Relaxed structures from a DFT study of Ga on Si's site at the quadruple Shockley stacking fault (4,4) on (0001) in SiC (P63mc); 4H polytype

They can include metastable forms, forms that only their symmetry keeps from distorting, and reference structures, such as a clean host or a free molecule. Many lattices were held, and may come from another functional. Learned potentials proposed many of the starting structures, and made any amorphous part.

A periodic cell with the fault and a point defect at one site (144 C, 1 Ga and 143 Si atoms, charge -1), relaxed in r2SCAN:
288
Lattice="9.2277 -5.3276 0 0 10.6552 0 0 0 30.1986" pbc="T T T"
Si 4.614 -2.664 0.007
Si 7.69 -2.664 0.007
Si 0.001 0 0.007
Si 3.077 0 0.007
Si 6.152 -0.001 0.008
Si 1.539 2.663 0.007
Si 4.615 2.663 0.007
Si 7.69 2.663 0.007
Si 0.001 5.327 0.007
Si 3.077 5.327 0.008
Si 6.152 5.327 0.007
Si 1.539 7.991 0.007
C 4.614 -2.664 1.902
C 7.69 -2.664 1.902
C 0.001 0 1.902
C 3.077 0 1.902
C 6.152 0 1.903
C 1.539 2.663 1.902
C 4.615 2.663 1.902
C 7.69 2.663 1.902
C 0.001 5.327 1.902
C 3.076 5.327 1.903
C 6.152 5.327 1.902
C 1.539 7.991 1.902
Si 6.152 -3.552 2.525
Si 1.539 -0.888 2.524
Si 4.614 -0.888 2.525
Si 7.69 -0.888 2.525
Si 0.001 1.775 2.524
Si 3.077 1.775 2.525
Si 6.152 1.775 2.525
Si 1.539 4.439 2.525
Si 4.614 4.439 2.525
Si 7.69 4.439 2.524
Si 0.001 7.103 2.525
Si 3.076 7.103 2.525
C 6.152 -3.552 4.412
C 1.539 -0.888 4.412
C 4.614 -0.888 4.412
C 7.69 -0.889 4.412
C 0.001 1.775 4.412
C 3.076 1.775 4.412
C 6.152 1.775 4.412
C 1.539 4.439 4.412
C 4.614 4.439 4.412
C 7.69 4.439 4.412
C 0.001 7.103 4.412
C 3.076 7.103 4.412
Si 7.69 -4.44 5.043
Si 3.076 -1.776 5.043
Si 6.152 -1.776 5.043
Si 1.538 0.887 5.044
Si 4.614 0.887 5.043
Si 7.69 0.887 5.044
Si 0.001 3.551 5.043
Si 3.077 3.551 5.043
Si 6.152 3.551 5.043
Si 1.538 6.215 5.043
Si 4.614 6.215 5.044
Si 0.001 8.879 5.043
C 7.69 -4.44 6.935
C 3.076 -1.776 6.934
C 6.152 -1.776 6.935
C 1.539 0.887 6.935
C 4.614 0.887 6.934
C 7.69 0.887 6.935
C 0 3.551 6.934
C 3.077 3.551 6.934
C 6.153 3.551 6.934
C 1.538 6.215 6.935
C 4.614 6.215 6.935
C 0.001 8.879 6.935
Si 6.152 -3.552 7.562
Si 1.538 -0.888 7.562
Si 4.614 -0.889 7.561
Si 7.69 -0.889 7.562
Si 0.001 1.775 7.562
Si 3.077 1.775 7.562
Si 6.152 1.776 7.561
Si 1.538 4.439 7.561
Si 4.615 4.439 7.561
Si 7.69 4.439 7.562
Si 0.001 7.103 7.562
Si 3.076 7.103 7.561
C 6.152 -3.552 9.445
C 1.538 -0.889 9.445
C 4.614 -0.888 9.444
C 7.69 -0.889 9.445
C 0 1.775 9.445
C 3.076 1.775 9.445
C 6.153 1.775 9.444
C 1.538 4.439 9.444
C 4.615 4.439 9.445
C 7.69 4.439 9.445
C 0 7.103 9.445
C 3.076 7.103 9.444
Si 4.614 -2.664 10.076
Si 7.69 -2.665 10.077
Si 0 -0.001 10.077
Si 3.076 -0.001 10.076
Si 6.152 -0.001 10.074
Si 1.538 2.663 10.076
Si 4.615 2.663 10.076
Si 7.69 2.663 10.076
Si 0.001 5.326 10.076
Si 3.076 5.327 10.074
Si 6.152 5.327 10.076
Si 1.538 7.991 10.077
C 4.614 -2.664 11.958
C 7.69 -2.665 11.959
C 0 -0.001 11.959
C 3.076 -0.001 11.958
C 6.152 -0.001 11.955
C 1.538 2.663 11.958
C 4.615 2.664 11.958
C 7.69 2.663 11.958
C 0 5.326 11.958
C 3.076 5.327 11.955
C 6.152 5.327 11.958
C 1.538 7.991 11.959
Si 7.69 -4.441 12.592
Si 3.076 -1.776 12.591
Si 6.152 -1.775 12.588
Si 1.538 0.887 12.592
Si 4.615 0.887 12.588
Si 7.689 0.886 12.588
Si 0 3.55 12.591
Si 3.077 3.552 12.588
Si 6.153 3.551 12.591
Si 1.539 6.214 12.589
Si 4.613 6.215 12.588
Si 0 8.879 12.592
C 7.689 -4.44 14.471
C 3.075 -1.776 14.471
C 6.151 -1.774 14.467
C 1.54 0.888 14.471
C 4.617 0.887 14.467
C 7.689 0.885 14.467
C 0 3.55 14.471
C 3.078 3.553 14.467
C 6.153 3.552 14.471
C 1.54 6.212 14.467
C 4.611 6.215 14.467
C 0 8.877 14.471
Si 6.147 -3.55 15.104
Si 1.537 -0.888 15.114
Si 4.613 -0.887 15.109
Si 7.689 -0.89 15.109
Si 0 1.774 15.114
Si 3.081 1.778 15.104
Si 6.154 1.775 15.108
Si 1.539 4.437 15.109
Si 4.615 4.44 15.108
Si 7.691 4.44 15.114
Si 0 7.097 15.104
Si 3.074 7.103 15.109
C 6.141 -3.546 16.98
C 1.536 -0.888 16.997
C 4.612 -0.885 16.995
C 7.688 -0.893 16.995
C 0 1.773 16.997
C 3.088 1.782 16.98
C 6.157 1.776 16.995
C 1.54 4.435 16.995
C 4.617 4.443 16.995
C 7.692 4.44 16.997
C 0 7.09 16.98
C 3.072 7.103 16.995
Si 7.677 -4.433 17.632
Si 3.071 -1.774 17.628
Si 6.147 -1.777 17.627
Si 1.552 0.895 17.631
Si 4.617 0.892 17.627
Si 7.693 0.883 17.627
Si 0 3.545 17.629
Si 3.081 3.551 17.627
Si 6.157 3.554 17.628
Si 1.536 6.21 17.627
Si 4.611 6.219 17.627
Si 0 8.863 17.632
C 7.6 -4.389 19.474
C 3.071 -1.774 19.511
C 6.14 -1.764 19.511
C 1.628 0.939 19.474
C 4.631 0.892 19.511
C 7.686 0.87 19.511
C 0 3.545 19.511
C 3.089 3.564 19.511
C 6.157 3.554 19.511
C 1.543 6.198 19.511
C 4.597 6.22 19.511
C 0 8.775 19.474
Si 4.608 -2.661 20.134
Si 7.676 -2.669 20.127
Ga 0 -0.001 20.138
Si 3.08 0.013 20.127
Si 6.152 -0.001 20.134
Si 1.552 2.659 20.127
Si 4.621 2.667 20.134
Si 7.7 2.653 20.127
Si 0 5.319 20.134
Si 3.076 5.327 20.134
Si 6.148 5.341 20.127
Si 1.528 7.98 20.127
C 4.614 -2.664 22.027
C 7.691 -2.665 22.026
C 3.075 -0.001 22.026
C 6.152 0 22.028
C 1.537 2.662 22.026
C 4.615 2.664 22.027
C 7.69 2.664 22.026
C 0 5.326 22.027
C 3.076 5.327 22.028
C 6.153 5.326 22.026
C 1.538 7.992 22.026
C 0 -0.001 22.141
Si 6.155 -3.554 22.645
Si 4.611 -0.887 22.647
Si 7.691 -0.892 22.647
Si 3.074 1.774 22.645
Si 6.155 1.778 22.647
Si 1.538 4.435 22.647
Si 4.617 4.44 22.647
Si 0 7.106 22.645
Si 3.074 7.105 22.647
Si 1.53 -0.884 22.662
Si 0 1.765 22.662
Si 7.699 4.444 22.662
C 6.153 -3.553 24.542
C 4.615 -0.889 24.543
C 7.691 -0.887 24.543
C 3.076 1.775 24.542
C 6.151 1.775 24.543
C 1.538 4.44 24.543
C 4.613 4.438 24.543
C 0.001 7.104 24.542
C 3.078 7.103 24.543
C 1.549 -0.895 24.56
C 0 1.787 24.56
C 7.68 4.433 24.56
Si 7.691 -4.441 25.171
Si 3.079 -1.778 25.175
Si 6.154 -1.777 25.167
Si 1.537 0.887 25.171
Si 4.614 0.887 25.167
Si 7.69 0.888 25.167
Si 6.149 3.549 25.175
Si 0.001 3.554 25.175
Si 3.075 3.551 25.167
Si 1.539 6.216 25.167
Si 4.615 6.214 25.166
Si 0 8.88 25.171
C 7.69 -4.44 27.07
C 3.08 -1.778 27.073
C 6.154 -1.776 27.067
C 1.539 0.888 27.07
C 4.614 0.886 27.067
C 7.69 0.888 27.067
C 6.149 3.549 27.072
C 0.001 3.555 27.072
C 3.075 3.551 27.067
C 1.539 6.216 27.067
C 4.615 6.214 27.067
C 0 8.878 27.07
Si 6.152 -3.552 27.686
Si 1.539 -0.889 27.686
Si 4.616 -0.889 27.687
Si 7.69 -0.887 27.687
Si 0 1.776 27.686
Si 3.076 1.775 27.686
Si 6.151 1.774 27.687
Si 1.538 4.441 27.687
Si 4.613 4.439 27.687
Si 7.689 4.439 27.686
Si 0.001 7.103 27.686
Si 3.078 7.102 27.687
C 6.152 -3.552 29.578
C 1.539 -0.889 29.578
C 4.615 -0.888 29.578
C 7.69 -0.888 29.578
C 0.001 1.776 29.578
C 3.077 1.776 29.577
C 6.152 1.775 29.578
C 1.539 4.44 29.578
C 4.614 4.439 29.578
C 7.69 4.439 29.578
C 0.001 7.103 29.578
C 3.077 7.102 29.578

A periodic cell with the fault and a point defect at one site (144 C, 1 Ga and 143 Si atoms, charge -1), relaxed in r2SCAN:
288
Lattice="9.2277 -5.3276 0 0 10.6552 0 0 0 30.1986" pbc="T T T"
Si 4.615 -2.664 0.01
Si 7.689 -2.665 0.011
Si 0.002 0.001 0.007
Si 3.076 -0.013 0.015
Si 6.15 0.001 0.008
Si 1.526 2.671 0.015
Si 4.625 2.67 0.015
Si 7.691 2.663 0.011
Si 0 5.329 0.011
Si 3.076 5.326 0.008
Si 6.151 5.329 0.011
Si 1.536 7.991 0.011
C 7.673 -2.661 1.9
C 3.076 -0.104 1.863
C 0.004 0.002 1.898
C 6.148 0.002 1.898
C 9.217 0.013 1.901
C 1.447 2.716 1.863
C 4.704 2.716 1.863
C 7.707 2.666 1.9
C 3.076 5.323 1.898
C 6.163 5.341 1.9
C 1.532 7.975 1.9
C 4.62 7.975 1.901
Si 6.152 -3.552 2.523
Si 9.224 -3.539 2.514
Si 4.604 -0.897 2.514
Si 7.685 -0.885 2.519
Ga 3.076 1.776 2.533
Si 6.155 1.789 2.514
Si 1.525 4.436 2.514
Si 4.627 4.436 2.514
Si 7.695 4.443 2.52
Si 0 7.103 2.523
Si 3.076 7.098 2.519
Si 1.548 9.758 2.514
C 6.152 -3.552 4.415
C 1.538 -0.887 4.413
C 4.614 -0.887 4.413
C 7.689 -0.888 4.413
C 0.001 1.776 4.413
C 6.151 1.775 4.413
C 1.539 4.439 4.413
C 4.613 4.439 4.412
C 7.69 4.44 4.413
C 0 7.103 4.414
C 3.076 7.103 4.412
C 3.076 1.776 4.532
Si 7.693 -4.438 5.038
Si 3.076 -1.773 5.037
Si 6.149 -1.774 5.038
Si 7.687 0.889 5.038
Si 0.003 3.55 5.037
Si 6.149 3.55 5.038
Si 1.538 6.212 5.038
Si 4.614 6.212 5.038
Si 0.003 8.881 5.038
Si 1.545 0.892 5.054
Si 4.607 0.892 5.054
Si 3.076 3.544 5.054
C 3.076 -1.775 6.94
C 6.153 -1.777 6.939
C 7.691 0.887 6.938
C 0.001 3.551 6.94
C 6.151 3.551 6.94
C 9.227 3.551 6.939
C 1.538 6.217 6.938
C 4.614 6.217 6.938
C 7.689 6.215 6.939
C 1.528 0.882 6.956
C 4.625 0.882 6.956
C 3.076 3.564 6.956
Si 6.152 -3.552 7.556
Si 9.226 -3.554 7.562
Si 4.616 -0.889 7.562
Si 7.691 -0.889 7.556
Si 3.076 1.776 7.554
Si 6.154 1.774 7.562
Si 1.539 4.442 7.562
Si 4.613 4.442 7.562
Si 7.689 4.439 7.556
Si 0 7.103 7.556
Si 3.076 7.104 7.556
Si 1.536 9.766 7.562
C 6.152 -3.552 9.451
C 9.225 -3.551 9.455
C 4.614 -0.891 9.455
C 7.689 -0.888 9.451
C 3.076 1.775 9.452
C 6.154 1.777 9.455
C 1.536 4.441 9.455
C 4.616 4.441 9.455
C 7.69 4.44 9.451
C 0 7.103 9.451
C 3.076 7.102 9.451
C 1.538 9.764 9.455
Si 7.689 -2.663 10.074
Si 0 0 10.074
Si 3.076 0 10.073
Si 6.152 0 10.074
Si 9.227 0 10.074
Si 1.538 2.663 10.073
Si 4.614 2.663 10.073
Si 7.691 2.664 10.074
Si 3.076 5.327 10.074
Si 6.153 5.328 10.074
Si 1.538 7.99 10.074
Si 4.614 7.99 10.074
C 7.689 -2.664 11.966
C 0 0 11.966
C 3.076 -0.001 11.966
C 6.152 0 11.966
C 9.227 0 11.967
C 1.538 2.663 11.966
C 4.614 2.664 11.966
C 7.691 2.664 11.967
C 3.076 5.327 11.966
C 6.153 5.328 11.967
C 1.538 7.99 11.966
C 4.614 7.99 11.967
Si 7.69 -4.44 12.589
Si 3.076 -1.777 12.588
Si 6.151 -1.776 12.589
Si 1.538 0.888 12.588
Si 4.614 0.888 12.588
Si 7.689 0.888 12.589
Si 0 3.551 12.588
Si 3.076 3.551 12.588
Si 6.152 3.552 12.588
Si 1.538 6.215 12.588
Si 4.614 6.215 12.589
Si 0.001 8.879 12.589
C 7.69 -4.44 14.478
C 3.076 -1.776 14.478
C 6.152 -1.776 14.478
C 1.538 0.887 14.478
C 4.614 0.887 14.478
C 7.689 0.888 14.478
C 0 3.551 14.478
C 3.076 3.551 14.478
C 6.152 3.552 14.478
C 1.538 6.215 14.478
C 4.614 6.215 14.478
C 0 8.879 14.478
Si 6.152 -3.552 15.107
Si 1.538 -0.888 15.107
Si 4.614 -0.888 15.107
Si 7.69 -0.888 15.107
Si 0 1.776 15.107
Si 3.076 1.775 15.107
Si 6.152 1.776 15.107
Si 1.538 4.439 15.107
Si 4.614 4.439 15.107
Si 7.69 4.439 15.107
Si 0 7.103 15.107
Si 3.076 7.103 15.107
C 6.152 -3.552 17
C 1.538 -0.888 17
C 4.614 -0.888 17
C 7.69 -0.888 17
C 0 1.776 17
C 3.076 1.775 17
C 6.152 1.776 17
C 1.538 4.439 17
C 4.614 4.439 17
C 7.689 4.439 17
C 0 7.103 17
C 3.076 7.103 17
Si 7.69 -4.44 17.625
Si 3.076 -1.776 17.625
Si 6.152 -1.776 17.625
Si 1.538 0.888 17.625
Si 4.614 0.888 17.625
Si 7.69 0.888 17.625
Si 0 3.551 17.625
Si 3.076 3.551 17.625
Si 6.152 3.551 17.625
Si 1.538 6.215 17.625
Si 4.614 6.215 17.625
Si 0 8.879 17.625
C 7.689 -4.44 19.51
C 3.076 -1.776 19.51
C 6.152 -1.776 19.51
C 1.538 0.888 19.51
C 4.614 0.888 19.51
C 7.69 0.888 19.51
C 0 3.551 19.51
C 3.076 3.552 19.51
C 6.152 3.551 19.51
C 1.538 6.215 19.51
C 4.614 6.215 19.51
C 0 8.879 19.51
Si 4.614 -2.664 20.139
Si 7.69 -2.664 20.139
Si 0 0 20.139
Si 3.076 0 20.139
Si 6.152 0 20.139
Si 1.538 2.664 20.139
Si 4.614 2.664 20.139
Si 7.69 2.663 20.139
Si 0 5.327 20.139
Si 3.076 5.328 20.139
Si 6.151 5.327 20.139
Si 1.538 7.991 20.139
C 4.614 -2.664 22.022
C 7.69 -2.664 22.023
C 0 0 22.023
C 3.076 0 22.023
C 6.152 0 22.023
C 1.538 2.664 22.023
C 4.614 2.664 22.023
C 7.689 2.663 22.023
C 0 5.327 22.022
C 3.076 5.328 22.023
C 6.151 5.327 22.023
C 1.538 7.992 22.023
Si 6.152 -3.552 22.652
Si 1.538 -0.888 22.654
Si 4.614 -0.888 22.654
Si 7.69 -0.888 22.653
Si 0 1.776 22.654
Si 3.076 1.776 22.654
Si 6.152 1.775 22.654
Si 1.538 4.439 22.654
Si 4.613 4.439 22.654
Si 7.689 4.439 22.653
Si 0 7.103 22.652
Si 3.076 7.104 22.653
C 6.152 -3.552 24.533
C 1.538 -0.888 24.535
C 4.614 -0.888 24.535
C 7.69 -0.888 24.533
C 0 1.776 24.535
C 3.076 1.776 24.535
C 6.152 1.775 24.535
C 1.538 4.44 24.535
C 4.613 4.44 24.535
C 7.689 4.439 24.533
C 0 7.103 24.533
C 3.076 7.104 24.533
Si 3.076 -1.776 25.172
Si 6.152 -1.776 25.171
Si 1.538 0.888 25.174
Si 4.613 0.888 25.174
Si 7.69 0.887 25.171
Si 0 3.552 25.172
Si 3.076 3.551 25.174
Si 6.151 3.552 25.172
Si 9.227 3.551 25.171
Si 1.538 6.216 25.171
Si 4.613 6.216 25.171
Si 7.689 6.215 25.171
C 3.076 -1.775 27.057
C 6.154 -1.777 27.056
C 1.538 0.888 27.059
C 4.613 0.888 27.059
C 7.691 0.886 27.056
C 0 3.551 27.057
C 3.076 3.551 27.06
C 6.151 3.552 27.057
C 9.225 3.551 27.055
C 1.538 6.218 27.055
C 4.613 6.218 27.056
C 7.688 6.214 27.056
Si 6.152 -3.552 27.689
Si 9.226 -3.554 27.689
Si 4.616 -0.889 27.689
Si 7.691 -0.889 27.691
Si 3.076 1.776 27.703
Si 6.154 1.774 27.689
Si 1.538 4.442 27.689
Si 4.613 4.442 27.689
Si 7.688 4.439 27.691
Si 0 7.103 27.689
Si 3.076 7.105 27.691
Si 1.535 9.766 27.689
C 6.152 -3.552 29.568
C 9.222 -3.554 29.562
C 4.619 -0.891 29.562
C 7.691 -0.889 29.571
C 3.076 1.776 29.582
C 6.157 1.773 29.562
C 1.537 4.446 29.562
C 4.614 4.446 29.562
C 7.689 4.439 29.571
C 0 7.104 29.568
C 3.076 7.105 29.571
C 1.533 9.764 29.562

A periodic cell with the fault and a point defect at one site (144 C, 1 Ga and 143 Si atoms, charge -1), relaxed in r2SCAN:
288
Lattice="9.2277 -5.3276 0 0 10.6552 0 0 0 30.1986" pbc="T T T"
Si 4.621 -2.668 0.003
Ga 0 0 0.01
Si 6.152 0 0.003
Si 4.607 2.66 0.003
Si 0 5.336 0.003
Si 3.076 5.328 0.003
C 4.616 -2.665 1.901
C 7.693 -2.663 1.9
C 3.076 -0.002 1.9
C 6.152 0 1.902
C 1.536 2.664 1.9
C 4.613 2.663 1.901
C 7.688 2.666 1.9
C 0 5.329 1.901
C 3.076 5.328 1.902
C 6.153 5.325 1.9
C 1.54 7.994 1.9
C 0 0 2.014
Si 6.156 -3.554 2.515
Si 1.53 -0.883 2.535
Si 4.612 -0.888 2.519
Si 7.691 -0.89 2.519
Si 0 1.767 2.535
Si 3.072 1.774 2.515
Si 6.154 1.778 2.519
Si 1.537 4.438 2.519
Si 4.617 4.44 2.519
Si 7.698 4.444 2.535
Si 0 7.108 2.515
Si 3.075 7.106 2.519
C 6.153 -3.552 4.413
C 1.548 -0.893 4.432
C 4.615 -0.889 4.414
C 7.691 -0.886 4.414
C 0 1.788 4.432
C 3.075 1.775 4.412
C 6.15 1.776 4.414
C 1.538 4.442 4.414
C 4.613 4.438 4.414
C 7.68 4.434 4.432
C 0 7.105 4.413
C 3.078 7.103 4.414
Si 7.691 -4.44 5.043
Si 3.079 -1.777 5.047
Si 6.154 -1.776 5.038
Si 1.537 0.888 5.043
Si 4.613 0.887 5.038
Si 7.69 0.89 5.038
Si 0 3.556 5.047
Si 3.075 3.551 5.038
Si 6.149 3.55 5.047
Si 1.539 6.217 5.038
Si 4.615 6.215 5.038
Si 0 8.881 5.043
C 7.69 -4.439 6.942
C 3.08 -1.778 6.944
C 6.154 -1.776 6.938
C 1.539 0.889 6.942
C 4.614 0.887 6.938
C 7.69 0.889 6.938
C 6.149 3.55 6.944
C 0.001 3.556 6.944
C 3.075 3.552 6.938
C 1.539 6.217 6.938
C 4.615 6.215 6.938
C 0 8.879 6.942
Si 6.152 -3.552 7.558
Si 1.539 -0.888 7.559
Si 4.616 -0.888 7.559
Si 7.69 -0.886 7.559
Si 0 1.777 7.559
Si 3.076 1.776 7.558
Si 6.151 1.775 7.559
Si 1.538 4.442 7.559
Si 4.613 4.439 7.559
Si 7.689 4.439 7.559
Si 0.001 7.104 7.558
Si 3.078 7.103 7.559
C 6.152 -3.551 9.45
C 1.539 -0.888 9.451
C 4.615 -0.887 9.451
C 7.69 -0.887 9.451
C 0 1.777 9.451
C 3.077 1.777 9.45
C 6.152 1.776 9.451
C 1.539 4.441 9.451
C 4.613 4.441 9.451
C 7.69 4.44 9.451
C 0.001 7.103 9.45
C 3.077 7.103 9.451
Si 4.614 -2.663 10.074
Si 7.69 -2.663 10.074
Si 0.001 0 10.073
Si 3.077 0.001 10.073
Si 6.152 0 10.075
Si 1.539 2.664 10.074
Si 4.614 2.664 10.074
Si 7.69 2.664 10.074
Si 0.001 5.328 10.074
Si 3.076 5.328 10.075
Si 6.152 5.328 10.074
Si 1.538 7.992 10.074
C 4.614 -2.663 11.964
C 7.69 -2.663 11.964
C 0 0.001 11.964
C 3.077 0.001 11.964
C 6.152 0.001 11.965
C 1.539 2.664 11.964
C 4.614 2.665 11.964
C 7.69 2.664 11.964
C 0.001 5.328 11.964
C 3.076 5.328 11.965
C 6.152 5.328 11.964
C 1.538 7.992 11.964
Si 7.69 -4.439 12.588
Si 3.076 -1.775 12.588
Si 6.152 -1.775 12.589
Si 1.538 0.888 12.588
Si 4.614 0.889 12.589
Si 7.69 0.888 12.589
Si 0 3.552 12.588
Si 3.076 3.552 12.589
Si 6.152 3.552 12.588
Si 1.538 6.216 12.589
Si 4.614 6.216 12.589
Si 0 8.88 12.588
C 7.69 -4.439 14.476
C 3.076 -1.775 14.476
C 6.152 -1.775 14.476
C 1.538 0.889 14.476
C 4.614 0.889 14.476
C 7.69 0.889 14.476
C 0.001 3.552 14.476
C 3.076 3.552 14.476
C 6.152 3.552 14.476
C 1.539 6.216 14.476
C 4.614 6.216 14.476
C 0 8.88 14.476
Si 6.152 -3.551 15.107
Si 1.538 -0.887 15.107
Si 4.614 -0.887 15.107
Si 7.69 -0.887 15.107
Si 0 1.776 15.107
Si 3.076 1.776 15.107
Si 6.152 1.777 15.107
Si 1.538 4.44 15.107
Si 4.614 4.44 15.108
Si 7.69 4.44 15.107
Si 0.001 7.104 15.107
Si 3.076 7.104 15.107
C 6.153 -3.551 16.998
C 1.538 -0.887 16.999
C 4.614 -0.887 16.998
C 7.69 -0.887 16.998
C 0 1.777 16.999
C 3.076 1.777 16.998
C 6.152 1.776 16.998
C 1.539 4.44 16.998
C 4.614 4.44 16.999
C 7.69 4.44 16.999
C 0.001 7.105 16.998
C 3.076 7.104 16.998
Si 7.69 -4.439 17.626
Si 3.076 -1.775 17.626
Si 6.152 -1.775 17.625
Si 1.538 0.889 17.626
Si 4.614 0.889 17.625
Si 7.69 0.889 17.625
Si 0.001 3.553 17.626
Si 3.076 3.552 17.626
Si 6.152 3.552 17.626
Si 1.538 6.216 17.625
Si 4.615 6.216 17.626
Si 0 8.88 17.626
C 7.69 -4.439 19.509
C 3.076 -1.775 19.509
C 6.153 -1.775 19.509
C 1.538 0.889 19.509
C 4.614 0.888 19.509
C 7.69 0.889 19.509
C 0.001 3.553 19.509
C 3.076 3.552 19.509
C 6.152 3.552 19.509
C 1.539 6.217 19.509
C 4.615 6.216 19.509
C 0.001 8.88 19.509
Si 4.615 -2.663 20.14
Si 7.691 -2.663 20.141
Si 0.001 0.001 20.141
Si 3.076 0.001 20.141
Si 6.152 0.001 20.139
Si 1.539 2.665 20.141
Si 4.614 2.664 20.14
Si 7.69 2.665 20.141
Si 0.001 5.329 20.14
Si 3.077 5.328 20.139
Si 6.153 5.328 20.141
Si 1.538 7.992 20.141
C 4.615 -2.664 22.022
C 7.69 -2.663 22.023
C 0 0.001 22.023
C 3.076 0.001 22.023
C 6.152 0.001 22.019
C 1.538 2.665 22.023
C 4.614 2.664 22.022
C 7.69 2.665 22.023
C 0.001 5.329 22.022
C 3.076 5.328 22.019
C 6.152 5.328 22.023
C 1.539 7.992 22.023
Si 6.153 -3.551 22.655
Si 1.538 -0.887 22.656
Si 4.615 -0.887 22.653
Si 7.689 -0.886 22.653
Si 0.001 1.777 22.656
Si 3.076 1.776 22.655
Si 6.152 1.775 22.653
Si 1.539 4.441 22.653
Si 4.613 4.441 22.653
Si 7.69 4.44 22.656
Si 0 7.105 22.655
Si 3.077 7.103 22.653
C 6.153 -3.552 24.535
C 1.539 -0.888 24.535
C 4.617 -0.887 24.531
C 7.689 -0.885 24.531
C 0 1.778 24.536
C 3.075 1.776 24.535
C 6.151 1.774 24.531
C 1.54 4.442 24.531
C 4.612 4.44 24.531
C 7.689 4.44 24.536
C 0 7.105 24.535
C 3.077 7.102 24.531
Si 7.691 -4.44 25.178
Si 3.081 -1.778 25.169
Si 6.154 -1.776 25.173
Si 1.537 0.888 25.178
Si 4.613 0.887 25.173
Si 7.69 0.89 25.173
Si 6.147 3.55 25.169
Si 0 3.558 25.169
Si 3.075 3.552 25.173
Si 1.539 6.218 25.173
Si 4.615 6.215 25.173
Si 0 8.881 25.178
C 3.087 -1.782 27.045
C 6.141 3.546 27.045
C 0 3.565 27.045
C 7.692 -4.44 27.062
C 6.156 -1.776 27.06
C 1.536 0.887 27.062
C 4.611 0.885 27.06
C 7.688 0.892 27.06
C 3.072 3.551 27.06
C 1.54 6.22 27.06
C 4.617 6.212 27.06
C 0 8.882 27.062
Si 6.157 -3.555 27.693
Si 1.551 -0.895 27.697
Si 4.617 -0.892 27.69
Si 7.692 -0.883 27.691
Si 0 1.791 27.696
Si 3.071 1.773 27.693
Si 6.147 1.776 27.69
Si 1.536 4.444 27.69
Si 4.612 4.435 27.69
Si 7.677 4.433 27.696
Si 0 7.11 27.693
Si 3.081 7.104 27.69
C 1.628 -0.939 29.538
C 0 1.88 29.538
C 7.601 4.388 29.538
C 6.158 -3.555 29.575
C 4.632 -0.892 29.574
C 7.685 -0.87 29.574
C 3.071 1.773 29.575
C 6.139 1.764 29.574
C 4.597 4.435 29.574
C 1.543 4.458 29.574
C 0 7.11 29.575
C 3.089 7.091 29.574
Si 7.702 -2.653 30.196
Si 3.08 -0.016 30.195
Si 1.526 2.675 30.195
Si 7.675 2.669 30.196
Si 6.148 5.312 30.195
Si 1.554 7.996 30.195
